Relaxed surfaces of CdAsP (Pna21)

Miller indices refer to the conventional cell with roughly a = 10.0 Å, b = 5.5 Å, c = 5.2 Å. A slab's termination, or an adsorbate's site, needn't be the most stable one. Unless it was free, the lattice is the bulk crystal's, which may come from another functional.

A (010) slab (8 As, 8 Cd and 8 P atoms), relaxed in r2SCAN+rVV10 with the first 10 atoms held:
24
Lattice="5.308 0 0 0 10.0788 0 0 0 25.1738" pbc="T T F"
As 4.794 3.77 10.634
Cd 1.329 8.622 10.805
P 3.151 5.094 11.561
P 3.151 0.055 11.745
Cd 1.329 3.583 12.501
As 4.794 8.809 12.673
As 2.14 1.269 13.375
Cd 3.983 6.496 13.547
P 0.497 10.024 14.303
P 0.497 4.984 14.487
As 4.312 8.924 7.167
As 2.561 0.467 7.715
Cd 4.217 6.618 8.435
P 0.536 9.89 8.613
P 0.587 4.766 8.865
Cd 4.028 1.454 9.738
As 2.058 6.251 9.918
Cd 3.882 1.152 15.486
As 2.17 6.269 15.528
As 4.744 3.701 16.049
Cd 1.705 8.798 16.312
Cd 1.651 2.672 17.247
P 3.117 4.904 17.157
P 2.789 0.49 17.669

A (010) slab (8 As, 8 Cd and 8 P atoms), relaxed in r2SCAN+rVV10:
24
Lattice="5.308 0 0 0 10.0788 0 0 0 27.0412" pbc="T T F"
Cd 1.431 8.884 7.691
P 3.346 0.299 7.963
As 4.627 8.748 9.103
As 2.012 1.429 9.498
Cd 4.175 6.457 10.383
P 0.505 10.024 10.622
P 0.605 4.681 10.774
Cd 3.839 1.429 11.451
As 2.035 6.206 11.847
As 4.766 3.676 12.499
Cd 1.296 8.612 12.647
P 3.15 5.058 13.484
P 3.15 0.019 13.557
Cd 1.296 3.572 14.394
As 4.766 8.715 14.543
As 2.035 1.166 15.194
Cd 3.839 6.468 15.59
P 0.605 9.72 16.267
P 0.505 4.984 16.419
Cd 4.175 1.417 16.658
As 2.012 6.469 17.544
As 4.627 3.709 17.938
P 3.346 5.338 19.078
Cd 1.431 3.845 19.35

A (010) slab (12 As, 12 Cd and 12 P atoms), relaxed in r2SCAN+rVV10 with the first 17 atoms held:
36
Lattice="5.308 0 0 0 10.0788 0 0 0 30.6565" pbc="T T F"
P 3.151 0.055 11.745
Cd 1.329 3.583 12.501
As 4.794 8.809 12.673
As 2.14 1.269 13.375
Cd 3.983 6.496 13.547
P 0.497 10.024 14.303
P 0.497 4.984 14.487
Cd 3.983 1.457 15.242
As 2.14 6.309 15.414
As 4.794 3.77 16.116
Cd 1.329 8.622 16.288
P 3.151 5.094 17.044
P 3.151 0.055 17.228
Cd 1.329 3.583 17.984
As 4.794 8.809 18.155
As 2.14 1.269 18.858
Cd 3.983 6.496 19.029
As 4.319 8.941 7.119
As 2.56 0.474 7.702
Cd 4.23 6.649 8.399
P 0.542 9.875 8.596
P 0.611 4.799 8.811
Cd 4.04 1.444 9.716
As 2.085 6.263 9.894
As 4.834 3.773 10.557
Cd 1.325 8.614 10.788
P 3.162 5.089 11.532
P 0.558 9.924 19.815
P 0.554 5.063 19.967
Cd 3.946 1.095 20.941
As 2.225 6.281 21.047
As 4.78 3.7 21.466
Cd 1.789 8.791 21.867
P 3.134 4.813 22.613
Cd 1.629 2.586 22.675
P 2.886 0.503 23.166

A (010) slab (12 As, 12 Cd and 12 P atoms), relaxed in r2SCAN+rVV10 with the first 16 atoms held:
36
Lattice="5.308 0 0 0 10.0788 0 0 0 32.5238" pbc="T T F"
Cd 1.329 8.622 12.673
P 3.151 5.094 13.429
P 3.151 0.055 13.613
Cd 1.329 3.583 14.368
As 4.794 8.809 14.54
As 2.14 1.269 15.242
Cd 3.983 6.496 15.414
P 0.497 10.024 16.17
P 0.497 4.984 16.354
Cd 3.983 1.457 17.11
As 2.14 6.309 17.281
As 4.794 3.77 17.984
Cd 1.329 8.622 18.155
P 3.151 5.094 18.911
P 3.151 0.055 19.095
Cd 1.329 3.583 19.851
Cd 1.456 8.973 7.689
P 3.373 0.384 7.995
As 4.653 8.813 9.103
As 2.032 1.476 9.549
Cd 4.196 6.505 10.336
P 0.614 4.724 10.73
P 0.533 10.051 10.652
Cd 3.865 1.443 11.501
As 2.05 6.251 11.793
As 4.794 3.722 12.469
As 4.794 8.761 20.055
As 2.05 1.211 20.731
Cd 3.865 6.482 21.023
P 0.614 9.763 21.794
P 0.533 5.012 21.872
Cd 4.196 1.465 22.188
As 2.032 6.516 22.975
As 4.653 3.774 23.42
P 3.373 5.424 24.529
Cd 1.456 3.933 24.835
